Relaxed point defects in HfTaC2 (I41/amd)

Each is one defect in a periodic cell, named by the atoms that it adds and removes. Nearby atoms may have rearranged, and its site needn't be the most stable one. Unless it was free, the lattice is the bulk crystal's, which may come from another functional.

One interstitial H atom (C20HHf10Ta10), relaxed in r2SCAN with the lattice free:
41
Lattice="-2.259 -6.8183 -4.5484 4.5654 -9.0966 -9.1121 9.0739 4.5283 9.1037" pbc="T T T"
Hf 2.319 -13.614 -11.486
C 4.567 -11.376 -9.135
Ta 2.287 -11.317 -9.119
C 6.838 -11.382 -6.865
C 0.026 -9.098 -6.807
Ta 2.305 -9.094 -6.825
C 4.564 -9.095 -6.81
Ta 6.818 -9.095 -6.834
H 3.97 -7.481 -5.154
C 6.833 -9.122 -4.574
Ta 9.098 -9.122 -4.578
Hf 6.839 -6.835 -4.565
C 0.005 -6.829 -4.532
Hf 2.22 -6.801 -4.524
C 4.581 -6.773 -4.515
C 9.103 -6.828 -4.549
C 6.826 -6.84 -2.276
Ta 9.097 -6.85 -2.288
C 11.376 -6.839 -2.274
C 0.007 -4.555 -2.292
C 4.554 -4.561 -2.313
Hf 6.827 -4.565 -2.309
Hf 2.279 -4.55 -2.278
Ta 4.557 -6.83 -2.245
C 9.095 -6.834 -0.025
Hf 4.539 -4.555 -0.019
C 6.834 -4.571 0.003
Hf 9.112 -4.576 -0.012
C 11.37 -4.563 0.004
Ta 6.864 -2.435 0.03
Ta 2.268 -2.29 -0.003
C 4.552 -2.284 -0.028
C 6.822 -2.29 2.249
Hf 4.544 -2.286 2.261
Hf 9.096 -2.297 2.271
C 11.369 -2.287 2.261
C 4.537 -0.005 2.288
Hf 6.821 -2.292 4.534
C 6.814 -0.011 4.518
Ta 9.089 0.01 4.537
Ta 9.083 2.246 6.838
